Relaxed surfaces of Sr3Al2O6 (R-3m)

Miller indices refer to the conventional cell with roughly a = 11.1 Å, c = 13.9 Å. A slab's termination, or an adsorbate's site, needn't be the most stable one. Unless it was free, the lattice is the bulk crystal's, which may come from another functional.

A (11-20) slab (18 Al, 54 O and 27 Sr atoms), relaxed in r2SCAN+rVV10 with the first 47 atoms held:
99
Lattice="7.9494 0 0 0.1294 11.287 0 0 0 32.1945" pbc="T T F"
O 1.73 4.31 12.408
O 6.349 6.977 12.408
Al 5.753 5.478 13.079
Al 2.326 5.809 13.079
O 3.975 0 13.199
Sr 0.032 2.822 13.298
Sr 4.007 2.822 13.298
Sr 0.097 8.465 13.298
Sr 4.072 8.465 13.298
O 4.039 5.644 13.397
Al 2.261 0.166 13.517
Al 5.818 11.121 13.517
O 6.284 1.333 14.189
O 1.795 9.954 14.189
O 1.934 1.461 14.648
O 6.285 4.749 14.564
O 1.793 6.538 14.564
O 6.145 9.826 14.648
Sr 0 0 16.097
Al 2.054 2.436 16.097
Sr 6.03 2.872 16.097
O 0.495 3.204 16.097
O 3.596 3.257 16.097
Sr 0.065 5.644 16.097
Sr 4.039 5.644 16.097
O 4.483 8.03 16.097
O 7.584 8.084 16.097
Sr 2.049 8.415 16.097
Al 6.025 8.851 16.097
O 1.934 1.461 17.546
O 6.145 9.826 17.546
O 6.285 4.749 17.63
O 1.793 6.538 17.63
O 6.284 1.333 18.006
O 1.795 9.954 18.006
Al 2.261 0.166 18.678
Al 5.818 11.121 18.678
O 4.039 5.644 18.798
Sr 0.032 2.822 18.896
Sr 4.007 2.822 18.896
Sr 0.097 8.465 18.896
Sr 4.072 8.465 18.896
O 3.975 0 18.995
Al 5.753 5.478 19.115
Al 2.326 5.809 19.115
O 1.73 4.31 19.787
O 6.349 6.977 19.787
Sr 3.621 2.156 7.984
Sr 7.524 1.767 8.165
O 5.312 0.617 8.313
O 1.993 4.015 8.34
Al 5.334 5.347 8.545
Al 2.773 5.518 8.456
O 5.776 3.688 8.774
O 1.783 1.019 8.856
O 6.392 10.968 8.934
O 6.409 6.523 9.038
O 2.068 6.805 9.272
Sr 6.046 8.592 10.164
O 7.362 2.239 10.508
Sr 1.842 2.794 10.531
Al 5.858 3.12 10.518
Al 2.158 8.061 10.525
Sr 4.118 0.012 10.618
O 0.523 8.705 10.588
Sr 0.339 11.088 10.613
Sr 7.998 5.927 10.736
O 3.628 8.972 10.748
O 4.272 2.437 10.791
O 6.141 4.265 11.826
O 2.008 7.126 12.008
O 6.354 10.415 11.998
O 1.708 0.922 12.056
O 1.708 0.922 20.139
O 2.008 7.126 20.186
O 6.354 10.415 20.197
O 6.141 4.265 20.368
O 4.272 2.437 21.404
O 3.628 8.972 21.446
Sr 7.998 5.927 21.458
Sr 4.118 0.012 21.577
O 0.523 8.705 21.607
Sr 0.339 11.088 21.582
O 7.362 2.239 21.687
Sr 1.842 2.794 21.664
Al 5.858 3.12 21.677
Al 2.158 8.061 21.67
Sr 6.046 8.592 22.031
O 2.068 6.805 22.922
O 6.409 6.523 23.156
O 1.783 1.019 23.339
O 6.392 10.968 23.26
O 5.776 3.688 23.421
Al 5.334 5.347 23.649
Al 2.773 5.518 23.738
O 5.312 0.617 23.881
O 1.993 4.015 23.854
Sr 7.524 1.767 24.03
Sr 3.621 2.156 24.211
